Relaxed point defects in LaCuCdP2 (P3m1)

Each is one defect in a periodic cell, named by the atoms that it adds and removes. Nearby atoms may have rearranged, and its site needn't be the most stable one. Unless it was free, the lattice is the bulk crystal's, which may come from another functional.

One P vacancy (Cd10Cu10La10P19, charge +3), loosely relaxed in r2SCAN:
49
Lattice="6.237 3.6009 7.1404 -4.158 7.2019 7.1404 -4.158 -7.2019 7.1404" pbc="T T T"
Cd -2.183 1.07 4.321
Cd 2.067 1.204 4.25
P -0.024 2.395 5.098
P 4.166 2.437 5.103
P -2.132 -1.275 5.383
La 6.092 3.519 7.016
La -2.098 -3.505 7.125
La 0.01 0.008 7.06
La -2.043 3.614 7.113
La 2.082 3.588 7.083
P -4.135 -2.365 8.949
P 0.043 -2.367 8.886
P -2.033 1.203 8.884
P 2.118 1.19 8.853
P -4.131 4.789 8.862
P 0.049 4.765 8.884
P 4.173 4.778 8.895
Cu 2.101 -1.19 9.183
Cu -4.111 2.406 9.238
Cu 0.049 2.37 9.238
Cu -2.034 -1.182 9.315
Cu 4.168 2.375 9.26
Cu 2.1 5.992 9.364
Cu -4.621 -4.524 9.849
Cu -2.051 5.417 9.828
Cd 2.009 1.146 11.428
Cd -2.138 1.253 11.449
Cd -4.309 4.7 11.446
Cd -4.199 -2.244 11.504
Cd -0.034 -2.2 11.465
Cd -6.283 1.218 11.456
Cd 0.097 4.707 11.469
Cd 2.209 8.325 11.484
P -2.107 5.991 12.204
P -2.123 -1.142 12.549
P -0.022 2.363 12.495
P 2.088 5.976 12.486
P 2.085 -1.212 12.604
P -6.257 -1.134 12.617
P -4.226 2.368 12.599
La -2.089 3.577 14.228
La -0.007 7.181 14.199
La -4.074 -0.043 14.285
La 0.043 0.013 14.314
La 2.063 3.587 14.283
P 0.022 4.836 16.033
P -2.038 1.231 16.06
Cu 0.006 2.457 16.426
Cu -3.603 2.728 17.007

One P vacancy (Cd10Cu10La10P19, charge -3), loosely relaxed in r2SCAN:
49
Lattice="6.237 3.6009 7.1404 -4.158 7.2019 7.1404 -4.158 -7.2019 7.1404" pbc="T T T"
Cd 1.553 1.565 4.428
Cd -1.695 1.28 4.458
P 4.021 2.348 5.338
P -2.125 -1.24 5.392
La -2.07 3.613 7.041
La -2.103 -3.637 7.172
La -0.025 -0.052 7.193
La 2.126 3.671 7.182
P 0.026 -2.4 8.911
P -2.059 1.235 8.914
P 2.114 1.212 8.894
P -4.118 4.799 8.914
P 0.015 4.802 8.949
P -4.126 -2.37 8.969
P 4.191 4.784 8.969
Cu 0.013 2.411 9.13
Cu -4.135 2.406 9.176
Cu 4.199 2.377 9.238
Cu -2.067 5.983 9.24
Cu -2.078 -1.19 9.299
Cu 2.123 -1.201 9.297
Cu 2.11 6.001 9.338
Cu -4.164 -4.802 9.381
Cd -0.042 -2.44 11.5
Cd -6.222 1.151 11.473
Cd -2.119 1.215 11.475
Cd 2.029 1.225 11.474
Cd -4.205 4.795 11.487
Cd -0.056 4.899 11.497
Cd 2.03 8.424 11.513
Cd -4.012 -2.82 11.632
P -6.169 -1.273 12.419
P 2.068 -1.226 12.44
P 2.141 5.974 12.446
P -2.057 -1.16 12.504
P -0.034 2.441 12.495
P -2.168 6.11 12.514
P -4.182 2.386 12.569
La 2.099 3.583 14.227
La 0.026 7.212 14.2
La -4.155 -0.047 14.271
La 0.025 -0.026 14.308
La -2.08 3.618 14.252
P 0.035 4.814 16.041
P -6.226 1.17 16.115
P -2.03 1.221 16.072
Cu -4.144 2.371 16.427
Cu 0.03 2.412 16.413
La -2.068 3.594 21.392

One P vacancy (Cd10Cu10La10P19, charge +1), loosely relaxed in r2SCAN:
49
Lattice="6.237 3.6009 7.1404 -4.158 7.2019 7.1404 -4.158 -7.2019 7.1404" pbc="T T T"
Cd 1.806 1.349 4.343
Cd -1.761 1.429 4.376
P -2.046 -1.087 5.307
P 4.049 2.399 5.339
La -2.087 -3.606 7.11
La -4.124 0.025 7.102
La 0.011 -0.072 7.223
La -2.139 3.643 7.238
La 2.173 3.65 7.221
P -4.148 -2.408 8.91
P 0.02 -2.415 8.902
P -2.044 1.202 8.899
P 2.123 1.207 8.884
P -4.137 4.803 8.913
P 0.031 4.811 8.904
P 4.189 4.797 8.943
Cu 0.036 2.405 9.232
Cu 2.129 -1.218 9.337
Cu -4.151 2.381 9.34
Cu -2.092 -1.223 9.351
Cu 4.208 2.388 9.361
Cu -2.063 6.04 9.387
Cu 2.107 6.026 9.371
Cu -4.146 -4.799 9.475
Cd -4.236 -2.761 11.487
Cd -0.052 -2.396 11.476
Cd -6.254 1.135 11.456
Cd -2.136 1.142 11.468
Cd 2.09 1.256 11.46
Cd -4.182 4.799 11.491
Cd -0.005 4.817 11.479
Cd 2.012 8.415 11.466
P 2.062 -1.192 12.442
P 2.161 5.996 12.443
P -6.226 -1.28 12.509
P -2.191 -1.297 12.455
P -4.186 2.386 12.481
P -0.029 2.386 12.476
P -2.117 6.08 12.456
La 0.007 -0.01 14.243
La -2.074 3.598 14.235
La -4.16 -0.01 14.274
La 0.006 7.194 14.251
P -6.237 1.224 16.048
P -2.045 1.217 16.036
P 0.027 4.798 16.027
Cu -4.133 2.396 16.432
Cu 0.03 2.403 16.399
La -2.079 3.594 21.383

One P vacancy (Cd10Cu10La10P19, charge -1), loosely relaxed in r2SCAN:
49
Lattice="6.237 3.6009 7.1404 -4.158 7.2019 7.1404 -4.158 -7.2019 7.1404" pbc="T T T"
Cd -1.652 1.325 4.375
Cd 1.594 1.292 4.368
P 3.974 2.374 5.303
P -2.072 -1.159 5.363
La -4.125 -0.032 7.141
La -2.075 3.666 7.118
La 2.091 3.656 7.13
La -2.097 -3.61 7.178
La 0.014 -0.129 7.234
P 0.035 -2.422 8.916
P -2.026 1.227 8.875
P 2.118 1.206 8.88
P -4.136 4.814 8.901
P 0.025 4.812 8.933
P 4.172 4.79 8.918
P -4.124 -2.402 9.037
Cu 0.03 2.414 9.188
Cu 2.138 -1.223 9.306
Cu -4.118 2.405 9.259
Cu 4.178 2.4 9.282
Cu -2.058 6.008 9.27
Cu 2.094 6 9.308
Cu -4.158 -4.799 9.442
Cu -2.084 -1.196 9.42
Cd -6.277 1.207 11.449
Cd -0.014 -2.399 11.49
Cd -2.088 1.254 11.453
Cd 2.064 1.26 11.464
Cd -4.182 4.806 11.477
Cd 0.026 4.874 11.49
Cd 1.958 8.405 11.465
Cd -4.18 -2.799 11.747
P -6.336 -1.177 12.432
P -2.055 -1.133 12.428
P 2.066 -1.164 12.484
P -4.193 2.403 12.492
P -0.007 2.446 12.499
P -2.103 6.029 12.522
P 2.202 5.983 12.468
La -4.151 -0.07 14.175
La -2.066 3.568 14.248
La 0.032 7.193 14.236
La 0.011 -0.004 14.292
P -2.066 1.194 16.039
P 0.042 4.804 16.023
P -6.227 1.182 16.051
Cu -4.149 2.355 16.416
Cu 0.036 2.394 16.473
La -2.087 3.59 21.382

One P vacancy (Cd10Cu10La10P19, charge +2, atomic moments summing to 0.4 μB), loosely relaxed in r2SCAN:
49
Lattice="6.237 3.6009 7.1404 -4.158 7.2019 7.1404 -4.158 -7.2019 7.1404" pbc="T T T"
Cd 2.084 1.216 3.746
Cd -2.16 1.091 4.341
P 0.034 2.365 5.098
P 4.13 2.417 5.13
P -2.13 -1.276 5.405
La 0.021 0.003 7.018
La 6.139 3.546 7.089
La -2.05 3.605 7.112
La 2.085 3.591 7.054
La -2.088 -3.545 7.196
P 0.05 -2.352 8.908
P -2.027 1.204 8.889
P 2.12 1.193 8.86
P 0.055 4.746 8.89
P -4.139 4.773 8.873
P 4.166 4.775 8.906
P -4.138 -2.347 8.958
Cu 2.107 -1.171 9.185
Cu -4.117 2.404 9.239
Cu 0.053 2.36 9.229
Cu -2.022 -1.171 9.295
Cu 4.167 2.374 9.259
Cu 2.099 5.975 9.366
Cu -4.547 -4.558 9.846
Cu -2.05 5.462 9.827
Cd 2.019 1.156 11.444
Cd -4.196 -2.276 11.526
Cd -0.029 -2.234 11.495
Cd -6.281 1.22 11.469
Cd -2.141 1.235 11.463
Cd -4.282 4.708 11.471
Cd 0.058 4.713 11.486
Cd 2.179 8.361 11.505
P -2.108 6.054 12.202
P -0.027 2.364 12.515
P 2.079 5.981 12.479
P 2.086 -1.203 12.613
P -6.254 -1.141 12.617
P -2.126 -1.14 12.576
P -4.22 2.366 12.615
La -0.016 7.192 14.168
La 0.026 0.002 14.331
La -2.095 3.592 14.251
La 2.072 3.597 14.281
La -4.117 -0.037 14.357
P 0.021 4.844 16.039
P -2.04 1.235 16.076
Cu 0.007 2.46 16.422
Cu -3.719 2.67 17.011

One P vacancy (Cd10Cu10La10P19, charge -2, atomic moments summing to 0.4 μB), loosely relaxed in r2SCAN:
49
Lattice="6.237 3.6009 7.1404 -4.158 7.2019 7.1404 -4.158 -7.2019 7.1404" pbc="T T T"
Cd -1.709 1.266 4.443
Cd 1.541 1.511 4.408
P 4.006 2.375 5.338
P -2.119 -1.231 5.37
La -4.126 -0.018 7.088
La -2.025 3.578 7.054
La -2.092 -3.623 7.166
La -0.021 -0.073 7.203
La 2.123 3.67 7.185
P 0.028 -2.407 8.919
P -2.052 1.223 8.908
P 2.115 1.207 8.887
P -4.111 4.796 8.897
P 0.023 4.8 8.938
P -4.129 -2.379 8.977
P 4.19 4.785 8.963
Cu -4.126 2.402 9.189
Cu 0.016 2.404 9.164
Cu -2.086 -1.197 9.322
Cu 2.127 -1.208 9.307
Cu 4.201 2.378 9.262
Cu -2.061 5.987 9.256
Cu -4.165 -4.799 9.395
Cu 2.104 6.008 9.362
Cd -0.041 -2.415 11.499
Cd -6.236 1.166 11.461
Cd -2.117 1.223 11.473
Cd 2.027 1.224 11.469
Cd -4.198 4.799 11.476
Cd -0.045 4.896 11.492
Cd 2.009 8.427 11.494
Cd -4.046 -2.797 11.642
P -6.208 -1.245 12.443
P 2.148 5.984 12.44
P -2.065 -1.152 12.499
P 2.068 -1.213 12.454
P -4.187 2.399 12.543
P -0.03 2.448 12.495
P -2.156 6.102 12.509
La -2.079 3.594 14.247
La 0.029 7.206 14.216
La -4.134 -0.038 14.254
La 0.017 -0.028 14.3
P 0.039 4.812 16.028
P -6.228 1.176 16.096
P -2.038 1.219 16.063
Cu -4.147 2.368 16.433
Cu 0.031 2.413 16.424
La -2.067 3.595 21.39

One La vacancy (Cd10Cu10La9P20, charge -3), loosely relaxed in r2SCAN:
49
Lattice="6.237 3.6009 7.1404 -4.158 7.2019 7.1404 -4.158 -7.2019 7.1404" pbc="T T T"
Cd -2.098 1.206 4.329
Cd 2.06 1.209 4.327
P 4.125 2.382 5.346
P -2.096 -1.193 5.444
P -0.026 2.394 5.447
La -2.1 -3.699 7.132
La -4.156 -0.007 7.149
La 0.021 -0.001 7.146
La 2.161 3.596 7.1
La -2.106 3.674 7.121
P -4.117 -2.43 8.902
P 0.02 -2.399 8.923
P -2.039 1.209 8.925
P 2.13 1.24 8.903
P -4.129 4.81 8.945
P 0.024 4.806 8.921
P 4.195 4.791 8.924
Cu 4.25 2.447 9.144
Cu -4.142 -4.887 9.164
Cu 0.04 2.416 9.235
Cu -2.123 6.031 9.17
Cu -2.06 -1.22 9.269
Cu -4.131 2.422 9.276
Cu 2.122 5.983 9.262
Cu 2.113 -1.184 9.355
Cd -4.216 -2.429 11.479
Cd 0.028 -2.44 11.523
Cd -6.307 1.161 11.532
Cd -2.105 1.197 11.494
Cd 2.069 1.219 11.473
Cd -4.193 4.799 11.481
Cd -0.056 4.819 11.485
Cd 2.051 8.455 11.511
P 2.062 -1.152 12.439
P -6.237 -1.219 12.488
P -2.097 -1.209 12.503
P -4.172 2.385 12.544
P -0.023 2.408 12.538
P 2.05 6.001 12.535
P -2.107 5.984 12.592
La 0.034 -0.083 14.267
La -4.23 -0.001 14.288
La -2.075 3.589 14.327
La 0.03 7.276 14.274
P -2.046 1.181 16.05
P -6.251 1.176 16.06
P 0.044 4.806 16.068
Cu 0.027 2.375 16.44
Cu -4.172 2.373 16.49

One Cd vacancy (Cd9Cu10La10P20, charge -2), loosely relaxed in r2SCAN:
49
Lattice="6.237 3.6009 7.1404 -4.158 7.2019 7.1404 -4.158 -7.2019 7.1404" pbc="T T T"
Cd -2.063 1.207 4.349
P -2.109 -1.219 5.386
P -0.002 2.383 5.369
P 4.134 2.398 5.395
La 0.034 0.014 7.047
La -2.068 3.607 7.109
La 2.08 3.567 7.05
La -2.071 -3.659 7.192
P -4.13 -2.389 8.923
P 0.037 -2.38 8.921
P -2.035 1.206 8.901
P 2.114 1.205 8.905
P -4.138 4.793 8.921
P 0.025 4.785 8.917
P 4.181 4.799 8.923
Cu -4.129 2.403 9.248
Cu 0.038 2.396 9.238
Cu -2.052 -1.19 9.259
Cu 2.115 -1.189 9.256
Cu 4.179 2.393 9.258
Cu -2.07 6.033 9.339
Cu 2.1 5.975 9.288
Cu -4.088 -4.828 9.379
Cd -4.178 -2.451 11.494
Cd -0.035 -2.449 11.491
Cd -6.27 1.206 11.477
Cd -2.113 1.195 11.47
Cd 2.047 1.196 11.471
Cd -4.157 4.827 11.488
Cd -0.084 4.82 11.482
Cd 2.006 8.424 11.497
P -6.249 -1.2 12.497
P -2.103 -1.192 12.521
P 2.056 -1.195 12.519
P -4.181 2.394 12.515
P -0.022 2.39 12.525
P -2.11 6.012 12.53
P 2.054 5.986 12.498
La -0.022 7.221 14.186
La -8.276 0.011 14.307
La -4.189 0.01 14.334
La 0.009 -0.015 14.296
La -2.082 3.597 14.267
La 2.084 3.594 14.265
P 0.034 4.815 16.049
P -6.209 1.2 16.101
P -2.045 1.197 16.073
Cu 0.022 2.407 16.426
Cu -4.168 2.386 16.5

One interstitial P atom (Cd10Cu10La10P21, charge +1), loosely relaxed in r2SCAN:
51
Lattice="6.237 3.6009 7.1404 -4.158 7.2019 7.1404 -4.158 -7.2019 7.1404" pbc="T T T"
P -0.002 -0.017 2.559
Cd -2.146 1.205 4.435
Cd 2.064 1.191 4.416
P -2.12 -1.22 5.429
P -0.03 2.409 5.426
P 4.136 2.405 5.351
La -2.065 -3.606 7.123
La -2.075 3.592 7.114
La 2.065 3.604 7.106
La -4.15 -0.016 7.153
La 0.01 -0.004 7.193
P -4.116 -2.435 8.926
P 0.046 -2.395 8.92
P -2.044 1.199 8.931
P 2.123 1.24 8.92
P -0.004 4.841 8.944
P -4.117 4.718 8.982
P 4.083 4.848 8.974
Cu -4.136 -4.814 9.302
Cu -2.051 -1.227 9.333
Cu -4.12 2.32 9.317
Cu 0.016 2.44 9.319
Cu 4.171 2.394 9.31
Cu -2.079 6.007 9.276
Cu 2.026 6.052 9.299
Cu 2.146 -1.192 9.378
Cd -4.177 -2.418 11.481
Cd -0.047 -2.392 11.468
Cd -6.24 1.206 11.479
Cd -2.104 1.205 11.485
Cd 2.043 1.223 11.483
Cd -0.038 4.787 11.505
Cd 2.048 8.38 11.47
Cd -4.172 4.782 11.595
P -6.248 -1.218 12.472
P -2.102 -1.202 12.514
P 2.058 -1.184 12.457
P -4.163 2.384 12.536
P -0.022 2.39 12.523
P 2.033 6.004 12.542
P -2.069 5.989 12.596
La -4.151 0.001 14.235
La 0.007 0.007 14.247
La -2.042 3.602 14.315
La 0.006 7.19 14.277
P -6.121 1.247 16.078
P -2.041 1.211 16.055
P 0.052 4.794 16.073
Cu -4.06 2.432 16.454
Cu 0.056 2.372 16.485
La -2.075 3.616 21.259

One interstitial P atom (Cd10Cu10La10P21, charge +3), loosely relaxed in r2SCAN:
51
Lattice="6.237 3.6009 7.1404 -4.158 7.2019 7.1404 -4.158 -7.2019 7.1404" pbc="T T T"
P 0.11 0.055 2.687
Cd -2.187 1.217 4.415
Cd 2.087 1.193 4.471
P 4.147 2.41 5.291
P -2.095 -1.204 5.397
P -0.034 2.402 5.394
La -2.079 -3.577 7.09
La -4.155 -0.002 7.147
La -2.063 3.571 7.103
La 2.051 3.61 7.086
La 0.012 -0.005 7.173
P -4.134 -2.425 8.906
P 0.003 -2.428 8.921
P -2.039 1.205 8.943
P 2.155 1.25 8.922
P 0.009 4.826 8.934
P -4.096 4.762 8.971
P 4.105 4.857 8.951
Cu 4.261 2.474 9.23
Cu -4.195 -4.773 9.327
Cu -2.048 -1.226 9.344
Cu 0.053 2.426 9.337
Cu -2.061 5.951 9.313
Cu 2.02 6.036 9.314
Cu 2.158 -1.177 9.442
Cu -4.108 2.307 9.407
Cd -4.183 -2.412 11.465
Cd -0.072 -2.365 11.464
Cd -6.237 1.204 11.462
Cd -2.101 1.202 11.488
Cd 2.047 1.252 11.476
Cd -0.04 4.786 11.497
Cd 2.068 8.334 11.475
Cd -4.18 4.738 11.583
P 2.052 -1.178 12.417
P -6.259 -1.215 12.459
P -2.12 -1.201 12.505
P -4.176 2.364 12.545
P -0.029 2.401 12.514
P -2.079 5.981 12.585
P 2.025 5.995 12.552
La -4.141 -0.024 14.223
La -0.004 0.034 14.205
La -2.059 3.579 14.298
La 0.013 7.169 14.277
P -6.274 1.165 16.093
P -2.057 1.169 16.07
P 0.047 4.788 16.067
Cu 0.04 2.373 16.502
Cu -4.007 2.457 16.643
La -2.09 3.613 21.141

One interstitial P atom (Cd10Cu10La10P21, charge -1), loosely relaxed in r2SCAN:
51
Lattice="6.237 3.6009 7.1404 -4.158 7.2019 7.1404 -4.158 -7.2019 7.1404" pbc="T T T"
P -0.347 -1.044 2.641
Cd 2.149 1.128 4.339
Cd -2.188 1.161 4.332
P 0.021 2.337 5.212
P 4.157 2.411 5.43
P -2.172 -1.188 5.566
La -1.981 3.519 6.937
La 2.04 3.656 7.056
La -2.088 -3.595 7.172
La 0.018 0.027 7.187
La -4.153 7.152 7.192
P -3.683 4.535 8.697
P -4.122 -2.382 8.913
P 0.049 -2.375 8.939
P -2.024 1.175 8.909
P 2.01 1.281 8.944
P 0.069 4.83 8.886
P 4.032 4.977 8.891
Cu -1.909 6.045 9.186
Cu 2.028 6.121 9.221
Cu -4.15 -4.8 9.335
Cu -2.043 -1.209 9.296
Cu -4.033 2.302 9.294
Cu -0.025 2.459 9.281
Cu 2.107 -1.153 9.352
Cu 3.682 2.717 9.436
Cd -4.157 -2.393 11.452
Cd -0.003 -2.415 11.498
Cd -6.271 1.234 11.514
Cd -2.083 1.236 11.466
Cd 2.063 1.208 11.523
Cd -0.059 4.824 11.454
Cd 2.031 8.398 11.49
Cd -4.122 4.816 11.842
P -6.239 -1.191 12.443
P -2.083 -1.172 12.474
P 2.059 -1.196 12.541
P -4.152 2.401 12.526
P -0.021 2.428 12.515
P 2.015 6.002 12.516
P -1.988 6.037 12.713
La -4.148 0.02 14.234
La 0.004 0.038 14.281
La -2.011 3.638 14.342
La 2.055 3.631 14.313
La 0.089 7.296 14.46
P -6.137 1.244 16.061
P -2.059 1.265 16.062
P 0.058 4.856 16.116
Cu -4.104 2.438 16.369
Cu 0.041 2.422 16.533

One interstitial P atom (Cd10Cu10La10P21, charge -3), loosely relaxed in r2SCAN:
51
Lattice="6.237 3.6009 7.1404 -4.158 7.2019 7.1404 -4.158 -7.2019 7.1404" pbc="T T T"
P -0.154 0.052 2.773
Cd 2.05 1.144 4.362
Cd -2.108 1.164 4.362
P 4.131 2.37 5.394
P -2.083 -1.232 5.515
P 0.001 2.361 5.503
La -4.134 -0.037 7.148
La -2.079 3.584 7.097
La 2.069 3.647 7.098
La -2.04 -3.603 7.167
La 0.039 0.01 7.203
P 3.946 4.984 8.815
P -4.119 -2.45 8.936
P 0.085 -2.379 8.933
P -2.008 1.168 8.912
P 2.139 1.258 8.95
P -4.061 4.614 8.939
P -0.044 4.846 8.926
Cu -4.092 2.293 9.138
Cu -2.156 6.091 9.238
Cu 1.95 6.084 9.154
Cu -4.203 -4.841 9.25
Cu -2.041 -1.228 9.3
Cu 2.144 -1.185 9.295
Cu 0.031 2.439 9.288
Cu 4.072 2.56 9.306
Cd 2.03 8.397 11.446
Cd -4.192 -2.504 11.479
Cd 0.014 -2.446 11.484
Cd -6.211 1.193 11.483
Cd -2.1 1.216 11.461
Cd 2.121 1.196 11.506
Cd -4.149 4.801 11.53
Cd -0.026 4.825 11.482
P -2.098 -1.217 12.392
P -6.253 -1.228 12.47
P 2.096 -1.213 12.497
P -4.142 2.394 12.537
P 0.011 2.403 12.471
P 2.066 5.994 12.486
P -2.043 5.987 12.661
La 2.059 -3.601 14.234
La -4.152 -0.012 14.204
La -0.026 0.003 14.2
La -2.032 3.609 14.27
La 0.048 7.194 14.315
P -2.032 1.234 16.021
P -6.031 1.284 16.02
P 0.053 4.756 16.059
Cu -4.032 2.445 16.267
Cu 0.045 2.353 16.38

One interstitial P atom (Cd10Cu10La10P21, charge +2, atomic moments summing to 0.6 μB), loosely relaxed in r2SCAN:
51
Lattice="6.237 3.6009 7.1404 -4.158 7.2019 7.1404 -4.158 -7.2019 7.1404" pbc="T T T"
P 0.106 0.044 2.62
Cd -2.168 1.213 4.416
Cd 2.076 1.186 4.457
P 4.147 2.408 5.304
P -2.1 -1.208 5.401
P -0.031 2.405 5.408
La -2.066 -3.589 7.106
La -4.153 -0.011 7.149
La -2.071 3.576 7.106
La 2.069 3.592 7.1
La 0.014 -0.012 7.187
P -4.127 -2.428 8.916
P 0.023 -2.413 8.922
P -2.045 1.199 8.933
P 2.137 1.244 8.922
P 0.003 4.831 8.935
P -4.11 4.734 8.973
P 4.092 4.854 8.958
Cu -4.175 -4.786 9.317
Cu -2.049 -1.229 9.337
Cu -4.117 2.316 9.343
Cu 0.03 2.43 9.319
Cu 4.218 2.436 9.276
Cu -2.071 5.968 9.285
Cu 2.027 6.044 9.301
Cu 2.15 -1.18 9.423
Cd -4.183 -2.413 11.472
Cd -0.058 -2.372 11.465
Cd -6.238 1.204 11.47
Cd -2.104 1.205 11.482
Cd 2.046 1.238 11.477
Cd -0.041 4.786 11.497
Cd 2.065 8.353 11.473
Cd -4.175 4.753 11.582
P 2.056 -1.18 12.44
P -6.254 -1.215 12.472
P -2.113 -1.203 12.507
P -4.17 2.37 12.545
P -0.027 2.399 12.517
P 2.026 5.997 12.546
P -2.076 5.979 12.59
La -4.148 -0.005 14.232
La 0.007 0.026 14.226
La -2.064 3.59 14.316
La -0.005 7.185 14.281
P -6.198 1.207 16.085
P -2.055 1.194 16.066
P 0.046 4.793 16.068
Cu 0.047 2.374 16.49
Cu -4.041 2.447 16.613
La -2.09 3.615 21.193

One interstitial La atom (Cd10Cu10La11P20, charge +3), relaxed in r2SCAN:
51
Lattice="6.237 3.6009 7.1404 -4.158 7.2019 7.1404 -4.158 -7.2019 7.1404" pbc="T T T"
Cd 1.509 1.344 4.284
Cd -2.195 1.244 4.352
P 4.158 2.348 5.318
P -2.109 -1.148 5.356
P -0.195 2.517 5.504
La -2.087 -3.526 7.052
La 2.115 3.582 7.104
La -4.125 0.034 7.194
La -0.016 0.025 7.166
La -2.158 3.59 7.212
P -4.121 -2.376 8.927
P 0.013 -2.341 8.897
P -4.164 4.849 8.944
P 0.031 4.816 8.94
P 4.21 4.792 8.938
P -2.043 1.218 8.958
P 2.082 1.25 8.951
Cu -2.147 6.002 9.048
Cu -4.17 -4.741 9.235
Cu 2.201 5.945 9.188
Cu -2.051 -1.199 9.328
Cu 0.023 2.382 9.272
Cu 2.07 -1.186 9.406
Cu -4.112 2.41 9.434
Cu 4.17 2.448 9.388
La -0.03 7.246 10.646
Cd -4.165 -2.353 11.475
Cd -0.007 -2.433 11.451
Cd -2.063 1.175 11.489
Cd 2.061 1.199 11.499
Cd -6.213 1.261 11.508
Cd -0.021 4.327 11.459
Cd -4.17 4.879 11.493
P -2.059 -1.225 12.506
P 2.069 -1.208 12.474
P -4.121 2.464 12.483
P -2.048 6.079 12.473
P 1.97 6.064 12.465
P -6.102 -1.082 12.698
P -0.01 2.266 12.694
La -4.042 0.086 14.131
La 2.03 -3.569 14.244
La 0.044 -0.061 14.281
La -2.058 3.687 14.285
La -0.004 7.211 14.48
P -6.225 1.267 16.057
P -2.014 1.25 16.123
P 0.033 4.803 16.109
Cu -4.152 2.561 16.256
Cu 0.063 2.424 16.42
Cd -1.675 1.452 18.666

One interstitial La atom (Cd10Cu10La11P20, charge +2, atomic moments summing to 0.5 μB), relaxed in r2SCAN:
51
Lattice="6.237 3.6009 7.1404 -4.158 7.2019 7.1404 -4.158 -7.2019 7.1404" pbc="T T T"
Cd 1.539 1.367 4.291
Cd -2.202 1.235 4.355
P 4.154 2.345 5.337
P -2.107 -1.155 5.374
P -0.201 2.511 5.494
La -2.097 -3.543 7.061
La 2.096 3.578 7.098
La -4.134 0.04 7.192
La -0.003 0.031 7.166
La -2.148 3.604 7.212
P -4.13 -2.369 8.925
P 0.018 -2.34 8.9
P 0.038 4.818 8.926
P 4.212 4.793 8.937
P -2.04 1.218 8.956
P 2.09 1.24 8.958
P -4.173 4.844 8.951
Cu -2.156 6.001 9.077
Cu -4.161 -4.743 9.239
Cu 0.033 2.395 9.25
Cu 2.208 5.941 9.181
Cu -2.051 -1.194 9.329
Cu 2.083 -1.189 9.388
Cu -4.119 2.414 9.41
Cu 4.161 2.448 9.355
La -0.009 7.245 10.676
Cd -0.053 4.326 11.446
Cd -0.01 -2.439 11.462
Cd -4.18 -2.348 11.476
Cd -2.084 1.182 11.496
Cd 2.06 1.197 11.499
Cd -6.202 1.254 11.515
Cd -4.172 4.879 11.501
P -2.064 -1.222 12.487
P 2.074 -1.212 12.474
P -4.126 2.468 12.505
P -2.053 6.076 12.474
P 1.973 6.063 12.468
P -6.099 -1.083 12.717
P -0.009 2.264 12.69
La 2.045 -3.573 14.249
La -4.038 0.062 14.205
La 0.053 -0.066 14.268
La -2.052 3.685 14.278
La -0.024 7.216 14.422
P -2 1.247 16.11
P -6.227 1.266 16.064
P 0.034 4.803 16.115
Cu -4.151 2.559 16.261
Cu 0.056 2.421 16.391
Cd -1.669 1.488 18.646

One interstitial Cd atom (Cd11Cu10La10P20, charge +2), loosely relaxed in r2SCAN:
51
Lattice="6.237 3.6009 7.1404 -4.158 7.2019 7.1404 -4.158 -7.2019 7.1404" pbc="T T T"
Cd -2.2 1.123 4.234
Cd 1.839 1.097 4.273
P 4.034 2.342 5.193
P -2.161 -1.265 5.297
P -0.141 2.392 5.263
La -0.079 -0.004 7.04
La 6.134 3.54 7.033
La -2.147 3.555 7.047
La 1.989 3.566 7.048
La -2.155 -3.62 7.076
P -4.189 -2.462 8.827
P -0.058 -2.32 8.83
P -2.126 1.186 8.847
P 2.04 1.169 8.819
P -4.206 4.743 8.84
P 4.105 4.736 8.807
P -0.044 4.757 8.826
Cu -4.241 -4.861 9.222
Cu -2.16 -1.201 9.24
Cu 4.107 2.347 9.194
Cu -4.181 2.365 9.2
Cu -0.041 2.364 9.227
Cu -2.144 5.909 9.203
Cu 2.054 5.903 9.209
Cu 2.033 -1.246 9.383
Cd -4.301 -2.412 11.379
Cd -0.209 -2.333 11.419
Cd -2.139 1.194 11.405
Cd 1.996 1.173 11.377
Cd -5.915 1.535 11.373
Cd -0.113 4.741 11.391
Cd -4.221 4.804 11.408
Cd 2.033 8.191 11.419
P 2.054 -1.32 12.29
P -6.388 -1.115 12.286
P -2.225 -1.208 12.446
P -0.06 2.349 12.444
P 1.978 5.907 12.465
P -2.157 5.959 12.468
P -4.088 2.455 12.637
La -4.232 -0.068 14.205
La -0.021 -0.079 14.15
La 2.038 3.531 14.201
La -2.062 3.601 14.243
La -0.088 7.147 14.216
P -6.396 1.08 15.956
P -2.009 1.067 15.951
P -0.038 4.748 16.021
Cu -0.029 2.334 16.478
Cd -4.22 2.334 16.727
Cu -1.703 3.758 17.99

P in place of one La atom (Cd10Cu10La9P21, charge -2), loosely relaxed in r2SCAN:
50
Lattice="6.237 3.6009 7.1404 -4.158 7.2019 7.1404 -4.158 -7.2019 7.1404" pbc="T T T"
Cd -2.138 1.162 4.372
Cd 2.125 1.169 4.365
P -0.018 2.411 5.228
P 4.164 2.396 5.296
P -2.118 -1.235 5.415
La 2.151 3.569 7.027
La -0.009 -0.057 7.12
La -2.128 3.65 7.105
La -2.244 -3.78 7.167
P -4.145 -6.041 7.964
P 2.088 1.212 8.774
P -0.063 -2.438 8.856
P -4.142 -2.299 8.932
P -2.036 1.209 8.902
P -4.123 4.745 8.93
P 0.097 4.755 8.895
P 4.207 4.604 8.953
Cu -2.06 -1.189 9.249
Cu 4.194 2.276 9.223
Cu 0.041 2.39 9.171
Cu -4.135 2.385 9.259
Cu -2.039 5.853 9.257
Cu 2.125 6.003 9.306
Cu 2.107 -1.16 9.557
Cu -4.205 -4.541 9.884
Cd 2.026 1.396 11.35
Cd 0.011 -2.431 11.461
Cd -4.219 -2.256 11.525
Cd -6.269 1.146 11.51
Cd -2.122 1.22 11.476
Cd -4.228 4.745 11.471
Cd -0.077 4.784 11.47
Cd 2.106 8.462 11.505
P 2.066 -1.041 12.081
P -2.055 -1.183 12.519
P -0.047 2.393 12.546
P 2.046 5.998 12.462
P -6.263 -1.18 12.582
P -4.194 2.37 12.584
P -2.125 5.958 12.55
La 0.187 -0.139 14.247
La -4.151 -0.032 14.276
La -2.094 3.592 14.338
La 2.069 3.607 14.255
La 0.035 7.234 14.259
P 0.035 4.799 16.04
P -6.275 0.967 16.109
P -2.015 1.163 16.051
Cu 0.008 2.411 16.403
Cu -4.115 2.412 16.58
